Relaxed surfaces of RbBa2La18Cu32Au6 (R-3m)

Miller indices refer to the conventional cell with roughly a = 4.4 Å, c = 246.0 Å. A slab's termination, or an adsorbate's site, needn't be the most stable one. Unless it was free, the lattice is the bulk crystal's, which may come from another functional.

A (0001) slab (12 Au, 4 Ba, 64 Cu, 36 La and 2 Rb atoms), relaxed in r2SCAN:
118
Lattice="4.389 0 0 0 7.6019 0 0 0 97.8987" pbc="T T F"
Rb 0 0.13 8.185
Ba 0 5.044 12.282
Ba 2.194 1.226 12.352
Au 2.194 3.772 14.449
Cu 0 2.501 14.488
Cu 2.194 6.299 14.488
Au 0 7.561 14.485
La 2.194 1.239 16.472
La 0 5.028 16.461
Cu 0 2.499 18.342
Cu 2.194 3.767 18.349
Cu 2.194 6.298 18.331
Cu 0 7.567 18.343
La 2.194 1.229 20.222
La 0 5.034 20.218
Cu 0 2.5 22.101
Cu 2.194 3.768 22.094
Cu 2.194 6.3 22.103
Cu 0 7.569 22.099
La 2.194 1.236 23.99
La 0 5.036 23.989
Cu 0 2.503 26.001
Au 2.194 3.772 25.994
Cu 2.194 6.304 26.001
Au 0 7.573 25.994
La 2.194 1.237 27.997
La 0 5.038 27.997
Cu 0 2.504 29.877
Cu 2.194 3.773 29.884
Cu 2.194 6.305 29.877
Cu 0 7.574 29.884
La 2.194 1.24 31.762
La 0 5.041 31.762
Cu 0 2.509 33.649
Cu 2.194 3.777 33.648
Cu 2.194 6.31 33.649
Cu 0 7.578 33.649
La 2.194 1.245 35.534
La 0 5.046 35.534
Cu 0 2.515 37.414
Cu 2.194 3.783 37.407
Cu 2.194 6.316 37.414
Cu 0 7.584 37.407
La 2.194 1.252 39.294
La 0 5.053 39.294
Cu 0 2.521 41.3
Au 2.194 3.79 41.299
Cu 2.194 6.322 41.3
Au 0 7.591 41.299
La 2.194 1.258 43.303
La 0 5.059 43.303
Cu 0 2.527 45.182
Cu 2.194 3.796 45.189
Cu 2.194 6.328 45.182
Cu 0 7.597 45.189
La 2.194 1.263 47.064
La 0 5.064 47.064
Cu 0 0.001 48.95
Cu 0 2.533 48.949
Cu 2.194 3.802 48.95
Cu 2.194 6.334 48.949
La 2.194 1.271 50.835
La 0 5.071 50.835
Cu 0 0.007 52.717
Cu 0 2.539 52.71
Cu 2.194 3.808 52.717
Cu 2.194 6.34 52.709
La 2.194 1.276 54.596
La 0 5.077 54.596
Cu 0 0.013 56.599
Au 0 2.545 56.6
Cu 2.194 3.814 56.599
Au 2.194 6.346 56.6
La 2.194 1.282 58.604
La 0 5.083 58.604
Cu 0 0.019 60.485
Cu 0 2.552 60.492
Cu 2.194 3.82 60.485
Cu 2.194 6.353 60.492
La 2.194 1.289 62.365
La 0 5.09 62.365
Cu 0 0.025 64.25
Cu 2.194 3.826 64.25
Cu 0 2.558 64.25
Cu 2.194 6.359 64.25
La 2.194 1.294 66.137
La 0 5.095 66.137
Cu 0 0.029 68.022
Cu 0 2.562 68.015
Cu 2.194 3.83 68.022
Cu 2.194 6.363 68.015
La 2.194 1.297 69.901
La 0 5.098 69.902
Cu 0 0.031 71.897
Au 0 2.563 71.905
Cu 2.194 3.832 71.898
Au 2.194 6.364 71.904
La 2.194 1.298 73.909
La 0 5.1 73.909
Cu 0 0.034 75.798
Cu 0 2.567 75.8
Cu 2.194 3.835 75.796
Cu 2.194 6.368 75.804
La 2.194 1.305 77.676
La 0 5.102 77.68
Cu 2.194 6.369 79.549
Cu 0 0.035 79.556
Cu 0 2.569 79.556
Cu 2.194 3.838 79.568
La 2.194 1.295 81.426
La 0 5.108 81.438
Cu 0 0.033 83.411
Au 0 2.575 83.414
Cu 2.194 3.837 83.411
Au 2.194 6.363 83.449
Ba 2.194 1.308 85.547
Ba 0 5.092 85.616
Rb 0 2.404 89.714

A (0001) slab with Ba2Cu6La2 beyond the crystal's formula (6 Au, 4 Ba, 38 Cu, 20 La and 1 Rb atoms), relaxed in r2SCAN:
69
Lattice="4.389 0 0 -2.1945 3.801 0 0 0 109.2022" pbc="T T F"
Ba 0 0 7.69
Cu 2.194 1.267 9.754
Cu 0 2.534 9.753
La 0 0 11.619
Cu 2.194 1.267 13.494
Cu 0 2.534 13.495
La 0 0 15.375
Cu 2.194 1.267 17.245
Cu 0 2.534 17.252
La 0 0 19.136
Au 2.194 1.267 21.147
Cu 0 2.534 21.146
La 0 0 23.151
Cu 2.194 1.267 25.04
Cu 0 2.534 25.032
La 0 0 26.919
Cu 2.194 1.267 28.804
Cu 0 2.534 28.804
La 0 0 30.69
Cu 2.194 1.267 32.57
Cu 0 2.534 32.577
La 0 0 34.46
Au 2.194 1.267 36.467
Cu 0 2.534 36.464
La 0 0 38.476
Cu 2.194 1.267 40.367
Cu 0 2.534 40.361
La 0 0 42.246
Cu 2.194 1.267 44.125
Cu 0 2.534 44.134
La 0 0 45.998
Au 2.194 1.267 48.003
Cu 0 2.534 47.973
Ba 0 0 50.173
Rb 2.194 1.267 54.601
Ba 0 2.534 59.029
Cu 0 0 61.23
Au 2.194 1.267 61.199
La 0 2.534 63.205
Cu 0 0 65.068
Cu 2.194 1.267 65.078
La 0 2.534 66.956
Cu 0 0 68.842
Cu 2.194 1.267 68.835
La 0 2.534 70.726
Cu 0 0 72.738
Au 2.194 1.267 72.735
La 0 2.534 74.742
Cu 0 0 76.625
Cu 2.194 1.267 76.633
La 0 2.534 78.512
Cu 0 0 80.398
Cu 2.194 1.267 80.398
La 0 2.534 82.283
Cu 0 0 84.171
Cu 2.194 1.267 84.163
La 0 2.534 86.051
Cu 0 0 88.056
Au 2.194 1.267 88.055
La 0 2.534 90.066
Cu 0 0 91.95
Cu 2.194 1.267 91.957
La 0 2.534 93.827
Cu 0 0 95.708
Cu 2.194 1.267 95.708
La 0 2.534 97.584
Cu 0 0 99.449
Cu 2.194 1.267 99.448
Ba 0 2.534 101.512

A (0001) slab with Au6Ba4Cu26La14Rb beyond the crystal's formula (12 Au, 6 Ba, 58 Cu, 32 La and 2 Rb atoms), relaxed in r2SCAN:
110
Lattice="4.389 0 0 -2.1945 3.801 0 0 0 168.5937" pbc="T T F"
Ba 0 0 7.746
Au 2.194 1.267 9.867
Cu 0 2.534 9.914
La 0 0 11.895
Cu 2.194 1.267 13.766
Cu 0 2.534 13.756
La 0 0 15.637
Cu 2.194 1.267 17.524
Cu 0 2.534 17.524
La 0 0 19.409
Cu 2.194 1.267 21.29
Cu 0 2.534 21.298
La 0 0 23.175
Au 2.194 1.267 25.181
Cu 0 2.534 25.179
La 0 0 27.191
Cu 2.194 1.267 29.078
Cu 0 2.534 29.072
La 0 0 30.956
Cu 2.194 1.267 32.832
Cu 0 2.534 32.842
La 0 0 34.704
Au 2.194 1.267 36.708
Cu 0 2.534 36.677
Ba 0 0 38.875
Rb 2.194 1.267 43.274
Ba 0 2.534 47.669
Au 2.194 1.267 49.835
Cu 0 0 49.866
La 0 2.534 51.838
Cu 0 0 53.697
Cu 2.194 1.267 53.707
La 0 2.534 55.582
Cu 0 0 57.464
Cu 2.194 1.267 57.458
La 0 2.534 59.345
Cu 0 0 61.354
Au 2.194 1.267 61.351
La 0 2.534 63.355
Cu 0 0 65.233
Cu 2.194 1.267 65.241
La 0 2.534 67.119
Cu 0 0 69.002
Cu 2.194 1.267 69.002
La 0 2.534 70.885
Cu 0 0 72.766
Cu 2.194 1.267 72.758
La 0 2.534 74.644
Au 2.194 1.267 76.649
Cu 0 0 76.651
La 0 2.534 78.655
Cu 0 0 80.532
Cu 2.194 1.267 80.539
La 0 2.534 82.413
Cu 0 0 84.297
Cu 2.194 1.267 84.297
La 0 2.534 86.181
Cu 0 0 88.054
Cu 2.194 1.267 88.062
La 0 2.534 89.939
Au 0 0 91.945
Cu 2.194 1.267 91.943
La 0 2.534 93.949
Cu 0 0 95.836
Cu 2.194 1.267 95.828
La 0 2.534 97.708
Cu 0 0 99.592
Cu 2.194 1.267 99.592
La 0 2.534 101.475
Cu 0 0 103.353
Cu 2.194 1.267 103.36
La 0 2.534 105.239
Au 0 0 107.243
Cu 2.194 1.267 107.24
La 0 2.534 109.248
Cu 0 0 111.136
Cu 2.194 1.267 111.13
La 0 2.534 113.011
Cu 0 0 114.887
Cu 2.194 1.267 114.896
La 0 2.534 116.756
Cu 2.194 1.267 118.728
Au 0 0 118.759
Ba 0 2.534 120.925
Rb 0 0 125.319
Ba 2.194 1.267 129.719
Au 0 0 131.885
Cu 0 2.534 131.917
La 2.194 1.267 133.889
Cu 0 0 135.762
Cu 0 2.534 135.752
La 2.194 1.267 137.638
Cu 0 0 139.516
Cu 0 2.534 139.522
La 2.194 1.267 141.402
Au 0 0 143.413
Cu 0 2.534 143.414
La 2.194 1.267 145.419
Cu 0 0 147.304
Cu 0 2.534 147.296
La 2.194 1.267 149.185
Cu 0 0 151.07
Cu 0 2.534 151.069
La 2.194 1.267 152.957
Cu 0 0 154.828
Cu 0 2.534 154.838
La 2.194 1.267 156.698
Au 0 0 158.727
Cu 0 2.534 158.68
Ba 2.194 1.267 160.848

A (0001) slab with Au4Cu30La18 beyond the crystal's formula (10 Au, 2 Ba, 62 Cu, 36 La and 1 Rb atoms), relaxed in r2SCAN:
111
Lattice="4.389 0 0 -2.1945 3.801 0 0 0 162.8491" pbc="T T F"
La 0 0 8.057
Cu 2.194 1.267 9.673
Cu 0 2.534 9.673
La 0 0 11.602
Cu 2.194 1.267 13.496
Cu 0 2.534 13.49
La 0 0 15.374
Cu 2.194 1.267 17.385
Au 0 2.534 17.389
La 0 0 19.392
Cu 2.194 1.267 21.273
Cu 0 2.534 21.282
La 0 0 23.16
Cu 2.194 1.267 25.047
Cu 0 2.534 25.047
La 0 0 26.935
Cu 2.194 1.267 28.819
Cu 0 2.534 28.81
La 0 0 30.7
Cu 2.194 1.267 32.709
Au 0 2.534 32.707
La 0 0 34.716
Cu 2.194 1.267 36.597
Cu 0 2.534 36.605
La 0 0 38.481
Cu 2.194 1.267 40.368
Cu 0 2.534 40.369
La 0 0 42.255
Cu 2.194 1.267 44.133
Cu 0 2.534 44.14
La 0 0 46.02
Au 2.194 1.267 48.029
Cu 0 2.534 48.026
La 0 0 50.036
Cu 2.194 1.267 51.924
Cu 0 2.534 51.916
La 0 0 53.799
Cu 2.194 1.267 55.685
Cu 0 2.534 55.685
La 0 0 57.569
Cu 2.194 1.267 59.449
Cu 0 2.534 59.457
La 0 0 61.337
Au 2.194 1.267 63.342
Cu 0 2.534 63.339
La 0 0 65.349
Cu 2.194 1.267 67.237
Cu 0 2.534 67.231
La 0 0 69.113
Cu 2.194 1.267 70.989
Cu 0 2.534 70.999
La 0 0 72.86
Cu 0 2.534 74.83
Au 2.194 1.267 74.863
Ba 0 0 77.03
Rb 2.194 1.267 81.425
Ba 0 2.534 85.819
Cu 0 0 88.019
Au 2.194 1.267 87.986
La 0 2.534 89.989
Cu 0 0 91.85
Cu 2.194 1.267 91.86
La 0 2.534 93.736
Cu 0 0 95.618
Cu 2.194 1.267 95.612
La 0 2.534 97.501
Cu 0 0 99.51
Au 2.194 1.267 99.507
La 0 2.534 101.512
Cu 0 0 103.392
Cu 2.194 1.267 103.4
La 0 2.534 105.28
Cu 0 0 107.164
Cu 2.194 1.267 107.164
La 0 2.534 109.05
Cu 0 0 110.933
Cu 2.194 1.267 110.925
La 0 2.534 112.813
Cu 0 0 114.823
Au 2.194 1.267 114.82
La 0 2.534 116.829
Cu 0 0 118.709
Cu 2.194 1.267 118.716
La 0 2.534 120.594
Cu 0 0 122.481
Cu 2.194 1.267 122.481
La 0 2.534 124.368
Cu 0 0 126.244
Cu 2.194 1.267 126.252
La 0 2.534 128.133
Au 0 0 130.142
Cu 2.194 1.267 130.14
La 0 2.534 132.149
Cu 0 0 134.039
Cu 2.194 1.267 134.031
La 0 2.534 135.915
Cu 0 0 137.802
Cu 2.194 1.267 137.802
La 0 2.534 139.689
Cu 0 0 141.568
Cu 2.194 1.267 141.576
La 0 2.534 143.457
Au 0 0 145.46
Cu 2.194 1.267 145.464
La 0 2.534 147.475
Cu 0 0 149.359
Cu 2.194 1.267 149.353
La 0 2.534 151.247
Cu 0 0 153.176
Cu 2.194 1.267 153.176
La 0 2.534 154.792

A (0001) slab with Au4Ba4Cu12La6Rb beyond the crystal's formula (10 Au, 6 Ba, 44 Cu, 24 La and 2 Rb atoms), relaxed in r2SCAN:
86
Lattice="4.389 0 0 -2.1945 3.801 0 0 0 137.9912" pbc="T T F"
Ba 0 0 7.771
Au 2.194 1.267 9.888
Cu 0 2.534 9.928
La 0 0 11.916
Cu 2.194 1.267 13.785
Cu 0 2.534 13.778
La 0 0 15.658
Cu 2.194 1.267 17.534
Cu 0 2.534 17.544
La 0 0 19.403
Au 2.194 1.267 21.407
Cu 0 2.534 21.377
Ba 0 0 23.568
Rb 2.194 1.267 27.969
Ba 0 2.534 32.356
Au 2.194 1.267 34.522
Cu 0 0 34.554
La 0 2.534 36.525
Cu 0 0 38.385
Cu 2.194 1.267 38.395
La 0 2.534 40.271
Cu 2.194 1.267 42.148
Cu 0 0 42.154
La 0 2.534 44.036
Cu 0 0 46.046
Au 2.194 1.267 46.043
La 0 2.534 48.047
Cu 0 0 49.927
Cu 2.194 1.267 49.934
La 0 2.534 51.813
Cu 0 0 53.697
Cu 2.194 1.267 53.697
La 0 2.534 55.581
Cu 0 0 57.463
Cu 2.194 1.267 57.455
La 0 2.534 59.341
Cu 0 0 61.348
Au 2.194 1.267 61.347
La 0 2.534 63.353
Cu 0 0 65.23
Cu 2.194 1.267 65.237
La 0 2.534 67.111
Cu 0 0 68.995
Cu 2.194 1.267 68.996
La 0 2.534 70.88
Cu 0 0 72.754
Cu 2.194 1.267 72.761
La 0 2.534 74.638
Au 0 0 76.644
Cu 2.194 1.267 76.643
La 0 2.534 78.65
Cu 0 0 80.537
Cu 2.194 1.267 80.529
La 0 2.534 82.411
Cu 0 0 84.295
Cu 2.194 1.267 84.294
La 0 2.534 86.178
Cu 0 0 88.057
Cu 2.194 1.267 88.065
La 0 2.534 89.944
Au 0 0 91.948
Cu 2.194 1.267 91.945
La 0 2.534 93.955
Cu 0 0 95.844
Cu 2.194 1.267 95.837
La 0 2.534 97.72
Cu 0 0 99.596
Cu 2.194 1.267 99.606
La 0 2.534 101.466
Cu 2.194 1.267 103.438
Au 0 0 103.469
Ba 0 2.534 105.635
Rb 0 0 110.022
Ba 2.194 1.267 114.423
Au 0 0 116.584
Cu 0 2.534 116.614
La 2.194 1.267 118.589
Cu 0 2.534 120.447
Cu 0 0 120.457
La 2.194 1.267 122.333
Cu 0 0 124.206
Cu 0 2.534 124.213
La 2.194 1.267 126.075
Au 0 0 128.103
Cu 0 2.534 128.064
Ba 2.194 1.267 130.22
